Relaxed point defects in Ag2CdGeTeSe3 (Cm)

Each is one defect in a periodic cell, named by the atoms that it adds and removes. Nearby atoms may have rearranged, and its site needn't be the most stable one. Unless it was free, the lattice is the bulk crystal's, which may come from another functional.

One interstitial Ag atom (Ag13Cd6Ge6Se18Te6, charge +1), relaxed in r2SCAN+rVV10:
49
Lattice="8.4281 -4.179 -6.0767 4.3646 -8.3579 6.1263 -4.3646 -8.3579 -6.1263" pbc="T T T"
Cd 6.093 -12.51 -9.233
Se 4.202 -8.394 -7.884
Te 3.824 -12.506 -7.58
Ag -0.168 -10.704 -6.287
Ag 4.365 -14.825 -6.212
Ag 4.295 -6.497 -6.111
Ag 4.259 -10.238 -6.008
Se 6.412 -14.506 -4.655
Se 1.917 -10.19 -4.653
Se 6.343 -19.013 -4.597
Se 2.224 -14.826 -4.635
Se 6.465 -10.674 -4.6
Se -2.151 -10.619 -4.578
Se 2.101 -6.414 -4.639
Se -2.239 -6.089 -4.625
Se 6.381 -6.056 -4.625
Cd 6.292 -16.746 -3.169
Cd 1.923 -12.569 -3.213
Ge 6.331 -12.645 -3.186
Ge 1.872 -8.264 -3.156
Cd 1.927 -4.132 -3.213
Ge 10.495 -16.719 -3.142
Ag 4.199 -10.272 -3.104
Ge 10.479 -8.369 -3.126
Cd 6.3 -8.243 -3.119
Ge 6.219 -4.181 -3.146
Se 4.335 -12.682 -1.813
Se -0.037 -8.355 -1.767
Se 4.245 -4.283 -1.841
Se 8.56 -8.438 -1.735
Te 3.989 -16.705 -1.557
Te 8.292 -12.579 -1.507
Te -0.306 -12.524 -1.524
Te -0.312 -4.068 -1.525
Te 3.888 -8.064 -1.432
Ag 4.36 -10.548 -0.225
Ag 0.188 -6.354 -0.157
Ag 0.059 -14.814 -0.035
Ag 0.204 -10.257 0.002
Ag 0.184 -1.79 0.034
Ag 4.318 -14.531 0.112
Ag 8.598 -10.339 0.081
Ag 4.461 -5.752 0.31
Se 2.276 -10.664 1.458
Se 6.379 -10.249 1.453
Se 2.166 -6.084 1.493
Cd 2.127 -8.404 2.891
Ge 6.336 -8.369 2.931
Se 4.407 -8.332 4.297

One interstitial Cd atom (Ag12Cd7Ge6Se18Te6, charge +2), loosely relaxed in r2SCAN+rVV10:
49
Lattice="8.4281 -4.179 -6.0767 4.3646 -8.3579 6.1263 -4.3646 -8.3579 -6.1263" pbc="T T T"
Cd 6.125 -12.518 -9.246
Ge 6.187 -8.432 -9.167
Se 4.209 -8.417 -7.887
Te 3.865 -12.377 -7.603
Ag 4.16 -14.756 -6.401
Ag 0.027 -10.702 -6.105
Ag 4.418 -6.571 -6.087
Ag 4.324 -10.15 -5.924
Ag 8.225 -15.054 -5.428
Se 2.129 -6.276 -4.788
Se 2.119 -14.85 -4.694
Se 6.358 -19.003 -4.603
Se 6.454 -10.664 -4.606
Se -2.147 -10.568 -4.624
Se 2.072 -10.155 -4.603
Se -2.038 -6.072 -4.609
Se 6.437 -6.1 -4.564
Se 5.979 -14.456 -4.483
Cd 2.129 -12.64 -3.326
Ge 1.956 -8.11 -3.341
Cd 6.367 -8.393 -3.182
Ge 6.251 -4.181 -3.151
Cd 1.982 -4.088 -3.212
Cd 6.224 -16.779 -3.091
Ge 6.258 -12.513 -3.115
Ge 10.507 -8.269 -3.147
Cd 10.518 -12.352 -3.019
Se 0.108 -8.357 -1.828
Se 4.282 -4.157 -1.831
Se 4.292 -12.374 -1.749
Se 8.628 -8.478 -1.73
Te 3.966 -8.211 -1.618
Te 3.934 -16.75 -1.466
Te -0.18 -12.617 -1.546
Te 8.228 -12.622 -1.45
Te -0.227 -4.199 -1.473
Cd 1.791 -10.396 -1.243
Ag 4.371 -14.401 -0.163
Ag 0.21 -6.515 0.008
Ag 4.392 -5.97 0.012
Ag 0.139 -1.871 -0.045
Ag 4.284 -10.426 0.1
Ag 8.618 -10.379 0.071
Ag 0.195 -14.855 0.172
Se 6.416 -10.18 1.49
Se 2.254 -6.004 1.521
Se 2.158 -10.573 1.697
Ge 6.321 -8.312 2.987
Se 4.401 -8.28 4.378

One interstitial Cd atom (Ag12Cd7Ge6Se18Te6, charge +1, atomic moments summing to 0.6 μB), loosely relaxed in r2SCAN+rVV10:
49
Lattice="8.4281 -4.179 -6.0767 4.3646 -8.3579 6.1263 -4.3646 -8.3579 -6.1263" pbc="T T T"
Cd 6.118 -12.563 -9.306
Ge 6.196 -8.433 -9.15
Se 4.214 -8.427 -7.866
Te 3.878 -12.424 -7.622
Ag 4.151 -14.798 -6.365
Ag -0.042 -10.726 -6.069
Ag 4.381 -6.533 -6.109
Ag 4.398 -10.226 -5.963
Ag 8.331 -15.054 -5.314
Se 2.11 -6.278 -4.77
Se -2.236 -10.623 -4.652
Se 2.097 -10.141 -4.728
Se 6.386 -18.991 -4.595
Se 2.125 -14.807 -4.645
Se 6.499 -10.677 -4.598
Se -2.054 -6.068 -4.594
Se 6.408 -6.089 -4.581
Se 6.031 -14.474 -4.508
Cd 2.075 -12.517 -3.357
Ge 1.941 -8.161 -3.366
Cd 6.263 -8.39 -3.204
Ge 6.249 -4.18 -3.156
Cd 1.978 -4.119 -3.164
Cd 6.229 -16.771 -3.079
Ge 6.283 -12.532 -3.112
Ge 10.42 -8.353 -3.146
Cd 10.557 -12.33 -2.996
Se 0.076 -8.451 -1.908
Se 4.292 -12.374 -1.799
Se 8.479 -8.479 -1.758
Se 4.293 -4.176 -1.811
Te -0.187 -12.447 -1.598
Te 3.928 -8.232 -1.602
Te 3.952 -16.742 -1.441
Te 8.253 -12.579 -1.438
Te -0.237 -4.228 -1.441
Cd 1.882 -10.411 -1.132
Ag 4.355 -14.366 -0.161
Ag 0.181 -6.619 -0.106
Ag 0.089 -1.862 -0.099
Ag 0.188 -14.617 0.094
Ag 4.43 -10.529 0.104
Ag 8.645 -10.309 0.092
Ag 4.395 -5.977 0.054
Se 2.184 -6.082 1.449
Se 6.469 -10.179 1.574
Se 2.269 -10.555 1.778
Ge 6.333 -8.274 3.025
Se 4.424 -8.2 4.427

One interstitial Ge atom (Ag12Cd6Ge7Se18Te6, charge +2), loosely relaxed in r2SCAN+rVV10:
49
Lattice="8.4281 -4.179 -6.0767 4.3646 -8.3579 6.1263 -4.3646 -8.3579 -6.1263" pbc="T T T"
Se 4.212 -8.449 -7.864
Te 3.888 -12.565 -7.643
Ag 4.294 -14.898 -6.223
Ag -0.016 -10.571 -6.208
Ag 4.302 -6.597 -6.077
Ag 4.299 -10.333 -6.046
Se 6.403 -14.62 -4.74
Se 2.063 -10.293 -4.661
Se 6.415 -5.986 -4.722
Se 6.397 -19.004 -4.604
Se 2.203 -14.78 -4.629
Se 6.391 -10.73 -4.579
Se -2.101 -10.614 -4.609
Se 2.114 -6.5 -4.64
Se -2.069 -6.026 -4.642
Ge 6.26 -12.766 -3.309
Cd 6.265 -8.194 -3.35
Cd 1.982 -12.502 -3.179
Ge 1.895 -8.405 -3.224
Cd -2.277 -8.311 -3.225
Ge 6.238 -4.178 -3.152
Cd 6.293 -16.773 -3.128
Ge 10.513 -16.708 -3.102
Cd 1.975 -4.329 -3.093
Se 8.575 -8.445 -1.859
Se 4.4 -12.368 -1.799
Se 0.015 -8.273 -1.809
Se 4.301 -4.17 -1.787
Te 3.96 -8.266 -1.599
Te 4.005 -16.599 -1.497
Te -0.267 -12.708 -1.521
Te 8.222 -12.669 -1.531
Te -0.299 -4.137 -1.481
Ge 6.274 -10.396 -1.365
Ag 0.087 -10.33 -0.293
Ag 4.456 -14.261 -0.038
Ag 0.131 -6.422 0.039
Ag 4.507 -6.029 0.02
Ag 0.251 -1.845 -0.04
Ag 0.213 -14.961 0.114
Ag 8.679 -10.268 0.084
Ag 4.19 -10.256 0.355
Se 2.267 -6.065 1.419
Se 1.972 -10.594 1.554
Se 6.478 -10.319 1.602
Cd 2.137 -8.272 2.908
Ge 2.154 -4.194 2.893
Ge 6.385 -8.277 2.97
Se 4.435 -8.331 4.292

One interstitial Ge atom (Ag12Cd6Ge7Se18Te6, charge +1, atomic moments summing to 0.7 μB), loosely relaxed in r2SCAN+rVV10:
49
Lattice="8.4281 -4.179 -6.0767 4.3646 -8.3579 6.1263 -4.3646 -8.3579 -6.1263" pbc="T T T"
Se 4.228 -8.474 -7.809
Te 3.902 -12.593 -7.615
Ag 4.225 -15.023 -6.326
Ag -0.022 -10.569 -6.245
Ag 4.271 -6.58 -6.07
Ag 4.304 -10.384 -5.975
Se 6.385 -14.884 -4.914
Se 6.414 -5.886 -4.76
Se 2.035 -10.213 -4.66
Se 6.352 -18.966 -4.567
Se 2.233 -14.769 -4.608
Se -2.1 -10.596 -4.621
Se 2.117 -6.416 -4.589
Se -2.129 -6.023 -4.607
Se 6.367 -10.674 -4.46
Ge 6.216 -12.974 -3.421
Cd 6.266 -8.083 -3.412
Cd 2.067 -12.453 -3.207
Cd -2.255 -8.314 -3.19
Ge 1.925 -8.338 -3.191
Cd 6.308 -16.778 -3.071
Ge 10.505 -16.69 -3.081
Ge 2.031 -16.615 -3.113
Cd 1.995 -4.199 -3.077
Ge 6.253 -4.142 -3.137
Se 8.556 -8.565 -1.943
Se 0.032 -8.269 -1.776
Se 4.326 -4.207 -1.755
Se 4.369 -12.389 -1.748
Te -0.217 -12.647 -1.611
Ge 6.306 -10.513 -1.624
Te 4.006 -8.29 -1.616
Te 8.221 -12.676 -1.548
Te -0.299 -4.14 -1.469
Te 4.017 -16.555 -1.447
Ag 0.167 -10.32 -0.237
Ag 0.259 -1.839 -0.059
Ag 4.522 -6.092 0.05
Ag 0.13 -14.817 0.11
Ag 4.423 -14.243 0.058
Ag 8.609 -10.338 0.111
Ag 0.062 -6.414 0.081
Ag 4.231 -10.405 0.25
Se 2.261 -6.072 1.391
Se 2.038 -10.572 1.584
Se 6.449 -10.238 1.634
Ge 2.155 -4.194 2.86
Cd 2.148 -8.244 2.951
Se 4.439 -8.272 4.34

Se in place of one Ag atom (Ag11Cd6Ge6Se19Te6, charge +1), loosely relaxed in r2SCAN+rVV10:
48
Lattice="8.4281 -4.179 -6.0767 4.3646 -8.3579 6.1263 -4.3646 -8.3579 -6.1263" pbc="T T T"
Cd 6.151 -12.381 -9.25
Se 4.307 -8.227 -7.699
Te 3.906 -12.501 -7.549
Se 7.823 -19.24 -6.842
Ag -0.021 -10.589 -6.178
Ag 4.331 -14.827 -6.14
Ag 4.253 -10.231 -6.041
Ag 4.238 -6.307 -5.931
Se 2.148 -14.845 -4.657
Se 6.368 -14.424 -4.579
Se 6.357 -10.603 -4.555
Se -2.141 -10.536 -4.59
Se 2.045 -10.306 -4.591
Se 2.016 -6.514 -4.552
Se 6.4 -5.947 -4.57
Se 6.312 -18.808 -4.385
Cd 10.346 -12.482 -3.382
Cd 2.247 -12.58 -3.218
Cd 6.27 -8.269 -3.183
Ge 10.418 -8.325 -3.224
Ge 6.275 -12.513 -3.127
Ge 1.962 -8.428 -3.112
Cd 2.064 -4.201 -3.144
Ge 6.276 -4.086 -3.067
Ge 10.554 -16.693 -3.025
Cd 6.407 -16.553 -2.944
Se 0.005 -8.564 -1.753
Se 8.568 -8.374 -1.768
Se 4.393 -12.736 -1.694
Se 4.328 -4.213 -1.722
Te -0.228 -12.646 -1.629
Te 8.3 -12.504 -1.509
Te 4.001 -8.415 -1.506
Te -0.198 -4.175 -1.462
Te 4.004 -16.621 -1.442
Ag 4.391 -10.737 -0.082
Ag 0.014 -6.577 -0.077
Ag 4.411 -6.161 0.007
Ag 0.133 -1.834 -0.014
Ag 0.159 -10.389 0.119
Ag 8.71 -10.263 0.055
Ag 4.117 -14.494 0.394
Se 2.165 -6.007 1.373
Se 1.837 -14.306 1.549
Se 2.288 -10.666 1.515
Se 6.483 -10.322 1.462
Ge 6.551 -8.411 2.866
Se 4.4 -8.587 3.951

Te in place of one Ag atom (Ag11Cd6Ge6Se18Te7, charge +3), loosely relaxed in r2SCAN+rVV10:
48
Lattice="8.4281 -4.179 -6.0767 4.3646 -8.3579 6.1263 -4.3646 -8.3579 -6.1263" pbc="T T T"
Cd 6.128 -12.645 -9.234
Se 4.198 -8.363 -7.824
Te 3.867 -12.416 -7.621
Ag 0.022 -10.703 -6.209
Ag 4.259 -14.693 -6.131
Te 8.344 -19.056 -5.954
Ag 4.201 -6.513 -5.971
Ag 4.248 -10.212 -5.947
Se 6.391 -6.013 -4.687
Se 2.097 -14.811 -4.635
Se 6.315 -14.343 -4.615
Se -2.079 -10.708 -4.606
Se 6.391 -10.571 -4.569
Se 2.021 -10.326 -4.596
Se 1.989 -6.52 -4.597
Se 6.158 -18.825 -4.481
Se -2.13 -6.043 -4.54
Cd 2.105 -12.584 -3.166
Ge 1.944 -8.426 -3.152
Ge 10.395 -8.443 -3.173
Cd 6.217 -8.279 -3.188
Cd 1.979 -4.201 -3.24
Ge 6.254 -12.46 -3.133
Ge 6.245 -4.239 -3.121
Ge 10.496 -16.6 -3.036
Cd 6.263 -16.41 -2.982
Se -0.008 -8.53 -1.787
Se 8.524 -8.255 -1.76
Se 4.282 -4.231 -1.842
Se 4.335 -12.503 -1.739
Te 3.92 -16.742 -1.485
Te 8.277 -12.642 -1.513
Te 3.949 -8.323 -1.511
Te -0.253 -4.256 -1.52
Te -0.278 -12.475 -1.419
Ag 8.669 -10.296 -0.218
Ag 0.056 -6.6 -0.063
Ag 4.343 -14.447 -0.041
Ag 4.547 -10.558 -0.045
Ag 4.381 -6.057 0.021
Ag 0.21 -1.978 0.015
Ag 0.175 -10.145 0.231
Se 2.341 -10.687 1.434
Se 2.164 -6.104 1.431
Se 6.602 -10.298 1.456
Cd 2.013 -8.391 2.796
Ge 6.394 -8.393 2.861
Se 4.388 -8.569 4.154

Te in place of one Ag atom (Ag11Cd6Ge6Se18Te7, charge +1), loosely relaxed in r2SCAN+rVV10:
48
Lattice="8.4281 -4.179 -6.0767 4.3646 -8.3579 6.1263 -4.3646 -8.3579 -6.1263" pbc="T T T"
Cd 6.125 -12.794 -8.957
Se 4.179 -8.301 -7.829
Te 3.777 -12.493 -7.46
Ag 4.417 -14.857 -6.123
Ag -0.007 -10.665 -6.067
Ag 4.296 -10.158 -6.01
Ag 4.036 -6.39 -6.019
Ag 8.39 -5.745 -5.926
Se 2.188 -14.776 -4.698
Se 6.492 -14.383 -4.677
Se -2.226 -10.57 -4.679
Se 6.399 -10.624 -4.61
Se 2.065 -10.226 -4.607
Se 1.885 -6.411 -4.554
Se 6.197 -6.089 -4.574
Se 6.453 -18.999 -4.482
Se -1.922 -6.113 -4.125
Cd 1.947 -12.517 -3.185
Ge 6.24 -12.523 -3.175
Cd 1.952 -4.08 -3.19
Cd 6.273 -16.486 -3.105
Cd 6.244 -8.392 -3.135
Ge 1.936 -8.348 -3.136
Ge 10.507 -16.478 -3.015
Ge 6.192 -4.28 -3.032
Se 4.284 -12.541 -1.814
Se 8.571 -8.32 -1.832
Te -0.395 -12.861 -1.664
Se 0.065 -8.487 -1.669
Se 4.231 -4.193 -1.739
Te 3.935 -16.782 -1.579
Te 8.289 -12.536 -1.561
Te 3.963 -8.384 -1.508
Te -0.278 -3.931 -1.448
Ag -0.003 -6.352 -0.25
Ag 0.189 -10.661 -0.244
Ag 4.184 -14.499 -0.076
Ag 8.878 -10.254 -0.113
Ag 4.501 -10.687 0.025
Ag 4.395 -6.143 0.048
Te 0.399 -15.316 0.538
Se 2.089 -5.996 1.288
Se 2.217 -10.628 1.389
Se 6.648 -10.25 1.388
Cd 1.989 -8.25 2.677
Ge 6.35 -8.34 2.806
Ge 2.047 -4.154 2.81
Se 4.335 -8.442 4.027

Te in place of one Cd atom (Ag12Cd5Ge6Se18Te7, charge +2), relaxed in r2SCAN+rVV10:
48
Lattice="8.4281 -4.179 -6.0767 4.3646 -8.3579 6.1263 -4.3646 -8.3579 -6.1263" pbc="T T T"
Te 4.136 -12.369 -7.842
Se 4.173 -8.342 -7.811
Ag 4.249 -14.585 -6.277
Ag -0.124 -10.501 -6.121
Ag 4.272 -6.41 -6.089
Ag 4.357 -10.222 -5.969
Ag 8.394 -14.484 -5.89
Se 2.102 -14.833 -4.654
Se 2.069 -10.32 -4.719
Se 6.393 -18.985 -4.591
Se -2.223 -11.016 -4.609
Se 6.455 -10.678 -4.572
Se 2.078 -6.417 -4.611
Se 6.353 -6.123 -4.551
Se 6.204 -14.47 -4.526
Te -2.196 -8.435 -3.745
Ge 2.022 -8.392 -3.295
Cd 2.004 -12.585 -3.199
Ge 6.227 -4.184 -3.193
Cd 6.246 -16.747 -3.093
Ge 6.225 -12.554 -3.094
Cd 6.273 -8.434 -3.119
Cd 2.04 -4.177 -3.086
Ge 10.477 -16.51 -3.025
Cd 10.509 -12.548 -3.026
Ge 10.446 -8.668 -3.008
Se -0.015 -8.656 -1.96
Se 4.266 -12.409 -1.769
Se 8.53 -8.37 -1.654
Se 4.389 -4.148 -1.687
Te 3.952 -16.592 -1.467
Te -0.266 -12.571 -1.504
Te 3.914 -8.272 -1.534
Te -0.286 -4.192 -1.467
Te 8.205 -12.488 -1.42
Ag -0.001 -6.699 -0.276
Ag 0.195 -14.81 0.033
Ag 4.391 -14.284 0.016
Ag 4.377 -10.499 0.022
Ag 4.305 -6.053 0.126
Ag 0.116 -1.904 0.057
Ag 8.625 -10.233 0.154
Se 2.215 -14.156 1.536
Se 2.18 -10.521 1.5
Se 2.044 -6.242 1.455
Se 6.428 -10.274 1.583
Ge 6.332 -8.345 2.98
Se 4.412 -8.359 4.395

Te in place of one Ge atom (Ag12Cd6Ge5Se18Te7, charge +1, atomic moments summing to 0.7 μB), loosely relaxed in r2SCAN+rVV10:
48
Lattice="8.4281 -4.179 -6.0767 4.3646 -8.3579 6.1263 -4.3646 -8.3579 -6.1263" pbc="T T T"
Cd 6.116 -12.625 -9.151
Se 4.254 -8.357 -7.898
Te 3.802 -12.548 -7.571
Ag 4.6 -6.322 -6.355
Ag 4.195 -14.879 -6.15
Ag -0.029 -10.698 -6.191
Ag 4.348 -10.262 -6.139
Ag 8.412 -14.825 -5.703
Se 2.378 -6.143 -4.965
Se 2.093 -10.28 -4.767
Se 6.445 -18.969 -4.555
Se 2.074 -14.766 -4.581
Se -2.14 -10.677 -4.591
Se 6.346 -10.596 -4.556
Se -2.055 -6.2 -4.582
Se 6.451 -6.077 -4.587
Se 6.169 -14.445 -4.493
Cd 2.014 -4.081 -3.323
Cd 1.953 -12.465 -3.196
Te 1.705 -8.161 -3.231
Ge 6.218 -4.173 -3.151
Cd 6.232 -16.728 -3.057
Cd 10.485 -12.569 -3.146
Ge 6.163 -12.496 -3.113
Ge 10.457 -8.419 -3.135
Cd 6.203 -8.323 -3.145
Se 4.217 -12.442 -1.763
Se 8.524 -8.412 -1.764
Se 4.251 -4.22 -1.836
Te 3.919 -16.689 -1.453
Te -0.308 -12.633 -1.529
Te 8.203 -12.381 -1.492
Te 3.916 -8.239 -1.463
Te -0.174 -4.246 -1.546
Se -0.21 -8.774 -1.43
Ag 0.009 -6.585 -0.133
Ag 0.224 -14.869 0.036
Ag 4.469 -14.375 -0.014
Ag 4.353 -10.531 -0.014
Ag 0.201 -1.948 -0.04
Ag 4.337 -5.968 0.132
Ag 8.716 -10.153 0.178
Se 6.43 -10.135 1.473
Se 2.083 -6.122 1.465
Se 2.241 -10.718 1.561
Ge 2.146 -12.642 2.97
Ge 6.295 -8.3 2.993
Se 4.348 -8.379 4.355

Ag in place of one Se atom (Ag13Cd6Ge6Se17Te6, charge +1), loosely relaxed in r2SCAN+rVV10:
48
Lattice="8.4281 -4.179 -6.0767 4.3646 -8.3579 6.1263 -4.3646 -8.3579 -6.1263" pbc="T T T"
Cd 5.823 -12.354 -9.529
Se 4.221 -8.279 -7.956
Te 3.87 -12.592 -7.62
Ag 4.293 -10.236 -6.316
Ag 4.176 -14.909 -6.102
Ag 0.104 -10.675 -6.002
Ag 4.422 -6.526 -6.028
Ag 8.523 -14.692 -5.729
Ag 8.459 -10.253 -5.513
Se 2.251 -10.235 -4.659
Se 6.414 -18.973 -4.609
Se 2.017 -14.846 -4.617
Se 6.244 -14.406 -4.594
Se -2.165 -10.643 -4.57
Se 2.197 -6.537 -4.61
Se 6.49 -6.103 -4.574
Se 6.176 -10.613 -4.524
Cd 2.12 -12.518 -3.313
Cd 2.047 -4.238 -3.296
Ge 6.245 -4.172 -3.181
Cd 6.215 -16.703 -3.147
Ge 6.223 -12.531 -3.092
Cd 10.503 -12.527 -3.078
Ge 1.669 -8.38 -3.119
Ge 10.434 -8.402 -3.066
Cd 6.084 -8.315 -3.075
Ag -0.351 -9.778 -2.643
Se 4.307 -4.091 -1.838
Se 4.286 -12.574 -1.738
Se 8.488 -8.45 -1.74
Te -0.216 -12.428 -1.577
Te -0.188 -4.375 -1.575
Te 3.953 -16.778 -1.475
Te 3.765 -8.324 -1.5
Te 8.23 -12.592 -1.444
Ag 4.414 -6.042 -0.155
Ag 0.156 -2.019 -0.188
Ag 4.597 -14.516 -0.055
Ag 4.428 -10.568 -0.119
Ag 0.204 -14.75 0.045
Ag 8.626 -10.32 0.106
Se 2.351 -14.347 1.416
Se 2.35 -10.585 1.54
Se 6.409 -10.253 1.518
Se 2.338 -6.078 1.547
Ge 2.126 -12.504 2.95
Ge 6.317 -8.368 2.988
Se 4.385 -8.291 4.393

Ag in place of one Se atom (Ag13Cd6Ge6Se17Te6, charge -1), loosely relaxed in r2SCAN+rVV10:
48
Lattice="8.4281 -4.179 -6.0767 4.3646 -8.3579 6.1263 -4.3646 -8.3579 -6.1263" pbc="T T T"
Cd 6.042 -11.81 -8.748
Se 4.234 -8.391 -7.864
Te 3.683 -12.622 -7.559
Ag 4.64 -10.343 -6.166
Ag 4.276 -14.912 -6.077
Ag 0.142 -10.813 -5.996
Ag 4.37 -6.562 -5.983
Ag 8.519 -14.093 -5.828
Se 2.371 -10.271 -4.807
Se 6.343 -18.987 -4.578
Se 2.04 -14.849 -4.609
Se 6.616 -10.72 -4.554
Se 2.123 -6.508 -4.646
Se 6.509 -6.1 -4.647
Se 6.294 -14.524 -4.483
Se -2.03 -10.508 -4.45
Cd 2.117 -12.471 -3.348
Cd 10.49 -12.34 -3.166
Ge 1.779 -8.479 -3.165
Cd 6.341 -8.38 -3.194
Cd 1.935 -4.275 -3.228
Ge 6.155 -4.218 -3.174
Ge 10.535 -16.565 -3.116
Ge 6.25 -12.578 -3.082
Cd 6.21 -16.788 -3.026
Ag -0.506 -9.521 -2.4
Se 8.645 -8.421 -1.752
Se 4.201 -4.192 -1.817
Se 4.297 -12.558 -1.741
Te 4.019 -8.279 -1.655
Te -0.146 -12.293 -1.56
Te -0.273 -4.435 -1.454
Te 3.903 -16.815 -1.41
Te 8.267 -12.638 -1.443
Ag -0.409 -7.286 -0.729
Ag 4.404 -10.491 -0.15
Ag 0.062 -14.669 -0.084
Ag 0.318 -2.039 -0.104
Ag 4.394 -14.504 0.033
Ag 4.262 -6.096 0.038
Ag 8.564 -10.332 0.071
Se 2.012 -5.966 1.384
Se 2.151 -14.257 1.467
Se 2.287 -10.471 1.511
Se 6.373 -10.277 1.569
Ge 2.147 -4.167 2.924
Ge 6.301 -8.361 3.008
Se 4.348 -8.339 4.402

Ag in place of one Se atom (Ag13Cd6Ge6Se17Te6, charge -3), loosely relaxed in r2SCAN+rVV10:
48
Lattice="8.4281 -4.179 -6.0767 4.3646 -8.3579 6.1263 -4.3646 -8.3579 -6.1263" pbc="T T T"
Cd 6.28 -12.113 -8.56
Se 4.222 -8.346 -7.864
Te 3.701 -12.374 -7.462
Ag 4.209 -14.77 -6.217
Ag 8.432 -19.01 -6.016
Ag 8.431 -14.275 -6.009
Ag 4.418 -6.529 -5.959
Ag 4.377 -10.088 -5.884
Ag -0.199 -10.545 -5.782
Se 6.551 -10.734 -4.68
Se 2.015 -14.774 -4.62
Se 2.107 -10.153 -4.563
Se 2.183 -6.331 -4.613
Se 6.539 -6.038 -4.598
Se 6.24 -18.975 -4.541
Se 6.248 -14.457 -4.545
Se -2.255 -6.133 -4.535
Se -2.415 -10.187 -4.412
Cd 6.622 -8.422 -3.263
Cd 2.134 -12.47 -3.174
Cd 6.246 -16.714 -3.095
Ge 6.263 -12.513 -3.127
Cd 2.016 -4.156 -3.082
Ge 6.136 -4.182 -3.057
Ge 1.95 -8.184 -2.918
Ag -0.259 -9.843 -2.657
Se 8.807 -8.368 -1.786
Se 4.369 -12.554 -1.699
Te 4.342 -8.322 -1.684
Se 4.208 -4.104 -1.574
Te 3.94 -16.698 -1.466
Te 8.298 -12.628 -1.51
Te -0.077 -12.465 -1.453
Te -0.323 -4.554 -1.459
Ag 0.12 -7.5 -0.977
Ag 0.229 -2.111 -0.299
Ag 8.544 -10.289 -0.055
Ag 4.34 -10.498 -0.043
Ag 4.156 -6.197 0.095
Ag 4.348 -14.453 0.163
Se 1.697 -6.457 0.901
Se 2.198 -10.619 1.493
Se 6.408 -10.243 1.592
Ge 2.255 -4.23 2.589
Cd 2.043 -8.247 2.745
Ge 2.103 -12.516 2.932
Ge 6.303 -8.292 2.983
Se 4.309 -8.316 4.315

Ag in place of one Se atom (Ag13Cd6Ge6Se17Te6, charge -2, atomic moments summing to 0.6 μB), loosely relaxed in r2SCAN+rVV10:
48
Lattice="8.4281 -4.179 -6.0767 4.3646 -8.3579 6.1263 -4.3646 -8.3579 -6.1263" pbc="T T T"
Cd 6.351 -11.48 -8.417
Se 4.258 -8.412 -7.857
Te 3.903 -12.786 -7.781
Ag 4.553 -10.539 -6.317
Ag 4.146 -14.956 -6.006
Ag 0.087 -10.78 -5.976
Ag 4.347 -6.541 -6.039
Ag 8.429 -14.081 -5.855
Se 2.368 -10.323 -4.853
Se 2.125 -6.5 -4.653
Se 6.478 -6.106 -4.693
Se 6.333 -18.977 -4.577
Se 1.922 -14.826 -4.599
Se 6.533 -10.725 -4.604
Se 6.226 -14.514 -4.477
Se -2.029 -10.466 -4.427
Cd 2.069 -12.452 -3.297
Ge 1.787 -8.505 -3.217
Cd 6.348 -8.399 -3.236
Cd 1.973 -4.274 -3.199
Ge 6.202 -4.227 -3.183
Ge 6.203 -12.546 -3.099
Cd 10.479 -12.35 -3.142
Cd 6.249 -16.777 -3.01
Ag -0.497 -9.471 -2.417
Se 8.614 -8.424 -1.763
Se 4.251 -4.168 -1.807
Se 4.269 -12.558 -1.727
Te 4.021 -8.311 -1.711
Te -0.142 -12.289 -1.497
Te 3.903 -16.796 -1.441
Te 8.219 -12.605 -1.449
Te -0.203 -4.442 -1.407
Ag 0.085 -7.264 -0.58
Ag 0.069 -14.676 -0.06
Ag 4.32 -10.494 -0.111
Ag 0.354 -2.051 -0.056
Ag 4.158 -6.119 -0.029
Ag 4.369 -14.5 0.062
Ag 8.547 -10.294 0.084
Se 1.903 -6.085 1.311
Se 2.155 -14.285 1.503
Se 2.185 -10.413 1.485
Se 6.338 -10.279 1.565
Ge 2.156 -12.352 2.938
Ge 2.149 -4.196 2.88
Ge 6.271 -8.356 3.007
Se 4.34 -8.358 4.428

Ag in place of one Te atom (Ag13Cd6Ge6Se18Te5, charge +1), relaxed in r2SCAN+rVV10:
48
Lattice="8.4281 -4.179 -6.0767 4.3646 -8.3579 6.1263 -4.3646 -8.3579 -6.1263" pbc="T T T"
Se 4.178 -8.634 -7.922
Ag 3.961 -12.52 -7.589
Ag 4.118 -6.631 -6.27
Ag -0.097 -10.586 -6.175
Ag 8.436 -19.047 -6.012
Ag 8.365 -6.057 -6.036
Ag 4.333 -14.88 -5.927
Ag 4.302 -10.173 -5.885
Se 2.049 -14.791 -4.669
Se -2.261 -10.618 -4.657
Se -2.194 -6.125 -4.657
Se 6.235 -19.019 -4.632
Se 6.423 -14.41 -4.593
Se 6.414 -10.625 -4.558
Se 2.008 -10.278 -4.649
Se 2.105 -6.452 -4.576
Se 6.181 -6.047 -4.623
Cd -2.093 -8.377 -3.268
Cd 6.237 -16.758 -3.232
Cd 1.995 -12.542 -3.184
Ge 1.987 -8.374 -3.165
Cd 6.202 -8.282 -3.175
Ge 10.538 -16.793 -3.109
Ge 6.232 -12.529 -3.105
Ge 10.504 -8.316 -3.116
Cd 2.108 -4.154 -3.145
Ge 6.395 -4.174 -3.109
Se 4.279 -12.508 -1.769
Se 8.523 -8.124 -1.778
Se 4.403 -4.166 -1.754
Se 0.06 -8.406 -1.738
Te 3.996 -16.65 -1.544
Te -0.283 -12.583 -1.53
Te 8.247 -12.557 -1.471
Te 3.955 -8.394 -1.476
Te -0.233 -4.158 -1.545
Ag 8.536 -10.149 -0.149
Ag 0.124 -6.418 -0.05
Ag 4.404 -14.403 0.024
Ag 0.18 -10.357 -0.008
Ag 4.287 -6.069 -0.009
Ag 4.362 -10.658 0.088
Se 6.487 -10.25 1.509
Se 2.149 -6.06 1.544
Se 2.187 -10.682 1.571
Ge 6.355 -8.34 2.94
Cd 2.135 -8.356 2.975
Se 4.433 -8.351 4.334
